Relaxed structures: P3112 V6C5(0001) on P63/mmc Ti2AlC(0001)

1 cell of V6C5(0001) on 3 of Ti2AlC(0001), with [2-1-10] along [1-100]; the film is strained by +4.2% and +4.2% in the plane and −2.3% along its normal. The learned potential PET-MAD placed the film on the substrate, for up to three pairs of terminations. DFT then relaxed up to 6 Å on each side of the interface, with the rest of the substrate held and the rest of the film rigid, and the same atoms of each slab alone.

The interface (6 Al, 21 C, 12 Ti and 18 V atoms), relaxed in r2SCAN+rVV10:
57
Lattice="0 5.2862 0 -4.578 -2.6431 0 0 0 40.32" pbc="T T F"
Al -4.572 -0.883 6.977
Al -3.046 1.76 6.977
Al -1.52 4.403 6.977
Ti -4.577 0.881 9.21
Ti -1.525 0.881 9.21
Ti -3.051 3.524 9.21
C -3.051 -0.001 10.373
C -4.577 2.642 10.373
C -1.525 2.642 10.373
Ti -4.577 -0.881 11.519
Ti -3.051 1.762 11.519
Ti -1.525 4.405 11.519
Al -3.052 -1.762 13.768
Al -1.526 0.881 13.768
Al 0 3.524 13.768
Ti -1.527 4.404 16.012
Ti -3.052 1.763 16.052
Ti -0.002 1.76 16.052
C -3.057 0.001 17.167
C -0.003 0.001 17.161
C -1.53 2.643 17.161
Ti -3.007 -1.732 18.369
Ti -1.53 0.823 18.368
Ti -0.05 3.55 18.353
C -1.519 4.4 19.633
V -1.498 2.739 20.809
V -0.071 5.207 20.808
V -2.925 -0.072 20.933
C -4.508 0.839 21.904
C -1.508 0.865 21.909
C -3.027 3.519 21.916
V -0.095 1.657 22.993
V -3.011 1.907 23.018
V -1.326 4.286 23.061
C -4.528 2.619 24.241
C -1.479 2.623 24.241
V -1.313 0.944 25.41
V -0.118 3.584 25.435
V -3.014 3.342 25.532
C -4.493 -0.91 26.572
C -3.01 1.729 26.572
C -1.526 4.369 26.572
V -3.016 0.116 27.612
V -1.325 2.503 27.735
V -0.125 5.168 27.713
C -4.538 0.837 28.898
C -1.483 0.832 28.901
V -3.013 1.559 30.026
V -0.074 1.815 30.136
V -1.362 4.458 30.128
C -4.553 2.65 31.246
C -1.466 2.647 31.245
C -3.012 -0.068 31.258
V -3.007 3.347 32.17
V -4.358 0.982 32.294
V -1.667 0.975 32.293
C -3.008 1.779 33.384

The strained slab of P3112 V6C5(0001) alone (15 C and 18 V atoms), relaxed in r2SCAN+rVV10:
33
Lattice="0 5.2862 0 -4.578 -2.6431 0 0 0 26.88" pbc="T T F"
C -1.504 4.383 6.627
V -1.538 2.799 7.662
V -0.124 5.16 7.663
V -2.889 -0.08 7.8
C -4.543 0.844 8.739
C -1.496 0.853 8.75
C -3.021 3.523 8.764
V -0.09 1.658 9.863
V -3.009 1.902 9.905
V -1.333 4.288 9.971
C -4.519 2.619 11.11
C -1.476 2.615 11.111
V -1.31 0.941 12.279
V -0.115 3.581 12.304
V -3.011 3.339 12.401
C -4.49 -0.914 13.441
C -3.007 1.725 13.441
C -1.523 4.366 13.441
V -3.013 0.113 14.481
V -1.322 2.5 14.604
V -0.122 5.164 14.582
C -4.535 0.834 15.767
C -1.48 0.828 15.77
V -3.01 1.556 16.895
V -0.071 1.812 17.005
V -1.359 4.455 16.997
C -3.009 -0.072 18.127
C -4.55 2.646 18.115
C -1.463 2.643 18.114
V -3.004 3.344 19.039
V -4.356 0.978 19.163
V -1.664 0.971 19.162
C -3.005 1.776 20.253
